Relaxed surfaces of K3OBr (Pm-3m)

Miller indices refer to the conventional cell with roughly a = 5.2 Å. A slab's termination, or an adsorbate's site, needn't be the most stable one. Unless it was free, the lattice is the bulk crystal's, which may come from another functional.

A (100) slab (3 Br, 9 K and 3 O atoms), relaxed in r2SCAN with the first 5 atoms held:
15
Lattice="5.1919 0 0 0 5.1919 0 0 0 28.5396" pbc="T T F"
K 0 0 12.972
Br 2.596 2.596 12.972
O 0 0 15.568
K 2.596 0 15.568
K 0 2.596 15.568
K 0 0 7.869
Br 2.596 2.596 8.072
O 0 0 10.347
K 2.596 0 10.402
K 0 2.596 10.402
K 0 0 18.168
Br 2.596 2.596 18.23
O 0 0 20.711
K 2.596 0 20.817
K 0 2.596 20.817

A (110) slab (4 Br, 12 K and 4 O atoms), relaxed in r2SCAN with the first 8 atoms held:
20
Lattice="5.1919 0 0 0 7.3424 0 0 0 30.2448" pbc="T T F"
O 0 0 13.287
K 2.596 0 13.287
Br 2.596 3.671 13.287
K 0 1.836 15.122
K 0 5.507 15.122
Br 2.596 0 16.958
O 0 3.671 16.958
K 2.596 3.671 16.958
K 0 5.788 8.312
K 2.596 3.289 9.508
O 0 3.773 9.615
Br 2.596 7.179 9.777
K 0 1.653 11.24
K 0 5.273 11.697
K 0 1.602 18.547
K 0 5.324 19.005
Br 2.596 3.508 20.468
O 0 0.102 20.63
K 2.596 6.96 20.737
K 0 2.116 21.932

A (100) slab (6 Br, 18 K and 6 O atoms), relaxed in r2SCAN with the first 14 atoms held:
30
Lattice="5.1919 0 0 0 10.3837 0 0 0 31.1356" pbc="T T F"
K 0 0 12.972
Br 2.596 2.596 12.972
K 0 5.192 12.972
Br 2.596 7.788 12.972
O 0 0 15.568
K 2.596 0 15.568
K 0 2.596 15.568
O 0 5.192 15.568
K 2.596 5.192 15.568
K 0 7.788 15.568
K 0 0 18.164
Br 2.596 2.596 18.164
K 0 5.192 18.164
Br 2.596 7.788 18.164
K 0 10.071 7.857
Br 2.596 8.201 8.029
K 2.596 5.344 9.858
K 0 7.669 10.234
O 0 0.097 10.282
O 0 5.164 10.431
K 0 2.678 10.646
K 2.596 10.249 10.608
K 2.596 5.057 20.527
K 0 7.87 20.49
O 0 10.356 20.704
K 0 2.477 20.902
O 0 5.289 20.854
K 2.596 0.152 21.277
Br 2.596 3.01 23.106
K 0 4.879 23.278

A (310) slab (14 Br, 42 K and 14 O atoms), relaxed in r2SCAN with the first 26 atoms held:
70
Lattice="10.3837 0 0 0 16.4181 0 0 0 27.0527" pbc="T T F"
O 0 1.642 11.885
K 2.596 1.642 11.885
O 5.192 1.642 11.885
K 7.788 1.642 11.885
Br 2.596 9.851 11.885
Br 7.788 9.851 11.885
K 0 7.388 12.705
K 5.192 7.388 12.705
K 0 15.597 12.705
K 5.192 15.597 12.705
Br 2.596 4.925 13.526
Br 7.788 4.925 13.526
O 0 13.134 13.526
K 2.596 13.134 13.526
O 5.192 13.134 13.526
K 7.788 13.134 13.526
K 0 2.463 14.347
K 5.192 2.463 14.347
K 0 10.672 14.347
K 5.192 10.672 14.347
Br 2.596 0 15.168
Br 7.788 0 15.168
O 0 8.209 15.168
K 2.596 8.209 15.168
O 5.192 8.209 15.168
K 7.788 8.209 15.168
K 0 5.203 7.994
K 0 13.937 8.086
K 2.8 11.754 8.274
K 7.584 11.754 8.274
O 0 11.641 8.613
O 5.192 11.328 8.71
Br 2.421 3.175 8.903
Br 7.963 3.175 8.903
K 5.192 8.965 9.437
K 5.192 0.828 9.499
K 0 0.989 9.538
K 0 9.197 9.47
O 0 6.58 10.03
Br 2.451 14.93 10.203
Br 7.933 14.93 10.203
K 2.673 6.4 10.251
K 7.71 6.4 10.251
O 5.192 6.581 10.366
K 5.192 4.074 10.727
K 5.192 12.401 10.964
K 0 12.221 11.123
K 0 4.151 11.283
K 5.192 5.699 15.77
K 5.192 14.048 15.93
K 0 13.868 16.089
K 0 5.777 16.325
O 0 3.27 16.687
K 2.518 3.451 16.802
K 7.865 3.451 16.802
Br 2.741 11.339 16.849
Br 7.643 11.339 16.849
O 5.192 3.271 17.023
K 5.192 8.862 17.515
K 5.192 0.654 17.582
K 0 0.886 17.615
K 0 9.023 17.554
Br 2.771 6.676 18.15
Br 7.613 6.676 18.15
O 0 14.941 18.343
O 5.192 14.628 18.44
K 2.392 14.515 18.778
K 7.992 14.515 18.778
K 5.192 12.331 18.967
K 5.192 4.648 19.059

A (211) slab (6 Br, 18 K and 6 O atoms), relaxed in r2SCAN with the first 12 atoms held:
30
Lattice="7.3424 0 0 0 8.9926 0 0 0 28.2774" pbc="T T F"
K 1.836 1.499 12.019
K 5.507 1.499 12.019
O 3.671 0 13.079
K 0 4.496 13.079
Br 3.671 4.496 13.079
K 1.836 7.494 14.139
K 5.507 7.494 14.139
Br 0 1.499 15.198
K 3.671 1.499 15.198
O 0 5.995 15.198
K 1.836 4.496 16.258
K 5.507 4.496 16.258
K 3.505 7.441 7.26
Br 3.641 1.242 8.912
O 3.774 5.914 8.946
K 7.174 1.223 9.085
K 2.245 4.174 9.801
K 5.873 4.877 9.765
O 0.035 2.96 10.779
K 3.564 7.471 10.953
Br 0.002 7.625 11.18
Br 3.674 7.362 17.097
K 7.235 7.516 17.325
O 3.706 3.035 17.498
K 2.202 1.118 18.512
K 5.916 1.821 18.477
K 3.502 4.772 19.193
O 0.103 0.081 19.332
Br 7.312 4.753 19.365
K 7.176 7.547 21.017
